Relaxed surfaces of Cu3Sn (Pmmn)

Miller indices refer to the conventional cell with roughly a = 4.3 Å, b = 5.4 Å, c = 4.8 Å. A slab's termination, or an adsorbate's site, needn't be the most stable one. Unless it was free, the lattice is the bulk crystal's, which may come from another functional.

A (021) slab (30 Cu and 10 Sn atoms), relaxed in r2SCAN:
40
Lattice="4.2876 0 0 0 11.0309 0 0 0 24.7224" pbc="T T F"
Sn 3.216 5.575 7.173
Cu 3.216 10.883 7.414
Cu 3.216 2.807 7.482
Cu 3.216 8.262 7.536
Sn 1.072 1.337 7.688
Cu 1.072 4.081 7.993
Cu 1.072 9.598 8.037
Cu 1.072 7.011 8.082
Cu 3.216 1.413 9.647
Cu 3.216 4.079 9.564
Cu 3.216 6.89 9.716
Sn 3.216 9.695 9.724
Cu 1.072 2.697 10.238
Sn 1.072 5.474 10.327
Cu 1.072 0.187 10.371
Cu 1.072 8.216 10.37
Cu 3.216 8.166 11.931
Cu 3.216 0.101 12.049
Sn 3.216 2.813 11.976
Cu 3.216 5.578 12.089
Cu 1.072 6.914 12.633
Cu 1.072 1.361 12.673
Sn 1.072 9.679 12.746
Cu 1.072 4.326 12.791
Cu 3.216 1.275 14.352
Cu 3.216 4.276 14.352
Sn 3.216 7.018 14.396
Cu 3.216 9.795 14.484
Sn 1.072 2.798 14.998
Cu 1.072 5.603 15.006
Cu 1.072 0.048 15.076
Cu 1.072 8.413 15.159
Cu 3.216 5.482 16.641
Cu 3.216 2.894 16.686
Cu 3.216 8.411 16.729
Sn 3.216 0.125 17.034
Cu 1.072 4.231 17.186
Cu 1.072 9.686 17.241
Cu 1.072 1.609 17.309
Sn 1.072 6.917 17.549

A (100) slab (18 Cu and 6 Sn atoms), relaxed in r2SCAN:
24
Lattice="4.7924 0 0 0 5.4601 0 0 0 24.9991" pbc="T T F"
Sn 4.036 1.365 6.896
Cu 1.656 0.044 7.207
Cu 1.656 2.686 7.207
Cu 3.832 4.095 7.216
Cu 3.177 0.066 9.28
Cu 0.858 1.365 9.286
Cu 3.177 2.664 9.28
Sn 0.776 4.095 9.272
Cu 1.663 0.039 11.408
Cu 1.663 2.691 11.408
Cu 3.795 4.095 11.392
Sn 4.055 1.365 11.492
Sn 0.738 4.095 13.508
Cu 0.997 1.365 13.607
Cu 3.129 2.769 13.592
Cu 3.129 5.421 13.592
Sn 4.017 1.365 15.727
Cu 1.615 2.796 15.719
Cu 3.935 4.095 15.713
Cu 1.615 5.394 15.719
Cu 0.96 1.365 17.783
Cu 3.136 2.774 17.792
Cu 3.136 5.416 17.792
Sn 0.756 4.095 18.103
